Relaxed crystal structures

Nd3CuSiS7 (P63), relaxed in r2SCAN:
{"group": "P6_3", "cell": {"a": 10.192, "c": 5.779}, "sites": [["Nd", "6c", 0.1241, 0.3569, 0], ["Cu", "2a", 0, 0, 0.4759], ["Si", "2b", "1/3", "2/3", 0.5869], ["S", "2b", "1/3", "2/3", 0.2236], ["S", "6c", 0.0866, 0.2505, 0.4853], ["S", "6c", 0.1131, 0.5884, 0.7292]]}

LiNd3SiS7 (P63), relaxed in r2SCAN:
{"group": "P6_3", "cell": {"a": 10.205, "c": 5.733}, "sites": [["Nd", "6c", 0.1243, 0.3577, 0], ["Li", "2a", 0, 0, 0.24], ["Si", "2b", "1/3", "2/3", 0.5864], ["S", "2b", "1/3", "2/3", 0.221], ["S", "6c", 0.0845, 0.2446, 0.4826], ["S", "6c", 0.1134, 0.5898, 0.7289]]}

NaNd3SiS7 (P63), relaxed in r2SCAN:
{"group": "P6_3", "cell": {"a": 10.296, "c": 5.764}, "sites": [["Nd", "6c", 0.1231, 0.3605, 0], ["Na", "2a", 0, 0, 0.2355], ["Si", "2b", "1/3", "2/3", 0.588], ["S", "2b", "1/3", "2/3", 0.2236], ["S", "6c", 0.0864, 0.2565, 0.4845], ["S", "6c", 0.1158, 0.5925, 0.7321]]}

CsNdS2 (P63/mmc), relaxed in r2SCAN:
{"group": "P6_3/mmc", "cell": {"a": 4.233, "c": 16.183}, "sites": [["Nd", "2a", 0, 0, 0], ["Cs", "2d", "1/3", "2/3", 0.75], ["S", "4f", "1/3", "2/3", 0.0938]]}

RbNdS2 (R-3m), relaxed in r2SCAN:
{"group": "R-3m", "cell": {"a": 4.215, "c": 23.043}, "sites": [["Rb", "3a", 0, 0, 0], ["Nd", "3b", 0, 0, 0.5], ["S", "6c", 0, 0, 0.2329]]}

Rb3Nd3SeS5 (P63), relaxed in r2SCAN:
{"group": "P6_3", "cell": {"a": 7.311, "c": 15.719}, "sites": [["Nd", "6c", 0.3334, 0.0047, 0.1], ["Rb", "6c", 0.3231, 0.9897, 0.3517], ["S", "6c", 0.6647, -0.0014, 0.1969], ["S", "2a", 0, 0, 0.0018], ["S", "2b", "1/3", "2/3", 0.5018], ["Se", "2b", "1/3", "2/3", 0.9936]]}

RbNdS2 (P63mc), relaxed in r2SCAN:
{"group": "P6_3mc", "cell": {"a": 4.197, "c": 15.608}, "sites": [["Rb", "2b", "1/3", "2/3", 0], ["Nd", "2b", "1/3", "2/3", 0.2539], ["S", "2a", 0, 0, 0.3528], ["S", "2b", "1/3", "2/3", 0.6553]]}

Nd3MgAlS7 (P63), relaxed in r2SCAN:
{"group": "P6_3", "cell": {"a": 10.01, "c": 6.182}, "sites": [["Nd", "6c", 0.148, 0.3784, 0], ["Mg", "2a", 0, 0, 0.1897], ["Al", "2b", "1/3", "2/3", 0.5786], ["S", "2b", "1/3", "2/3", 0.2182], ["S", "6c", 0.0963, 0.2378, 0.4302], ["S", "6c", 0.0981, 0.5767, 0.7264]]}

Nd3BeAlS7 (P63), relaxed in r2SCAN:
{"group": "P6_3", "cell": {"a": 9.95, "c": 6.045}, "sites": [["Nd", "6c", 0.15, 0.3937, 0], ["Al", "2a", 0, 0, 0.1887], ["Be", "2b", "1/3", "2/3", 0.5876], ["S", "2b", "1/3", "2/3", 0.2399], ["S", "6c", 0.0862, 0.2199, 0.4281], ["S", "6c", 0.1069, 0.5844, 0.7157]]}

Nd3BeAlS7 (P63), relaxed in r2SCAN:
{"group": "P6_3", "cell": {"a": 9.79, "c": 6.426}, "sites": [["Nd", "6c", 0.1603, 0.3774, 0], ["Be", "2a", 0, 0, 0.3791], ["Al", "2b", "1/3", "2/3", 0.5761], ["S", "2b", "1/3", "2/3", 0.2252], ["S", "6c", 0.1025, 0.2354, 0.4087], ["S", "6c", 0.0926, 0.5651, 0.7211]]}

Nd3BeAlSe3S4 (P63mc), relaxed in r2SCAN:
{"group": "P6_3mc", "cell": {"a": 9.836, "c": 6.646}, "sites": [["Nd", "6c", 0.1872, 0.8128, 0], ["Be", "2a", 0, 0, 0.1399], ["Al", "2b", "1/3", "2/3", 0.449], ["Se", "6c", 0.4597, 0.5403, 0.2967], ["S", "2b", "1/3", "2/3", 0.7892], ["S", "6c", 0.1169, 0.8831, 0.6079]]}

Nd3BeAlS7 (P63mc), relaxed in r2SCAN:
{"group": "P6_3mc", "cell": {"a": 9.727, "c": 6.478}, "sites": [["Nd", "6c", 0.1893, 0.8107, 0], ["Be", "2a", 0, 0, 0.1279], ["Al", "2b", "1/3", "2/3", 0.4231], ["S", "6c", 0.4554, 0.5446, 0.281], ["S", "2b", "1/3", "2/3", 0.7722], ["S", "6c", 0.1185, 0.8815, 0.5967]]}
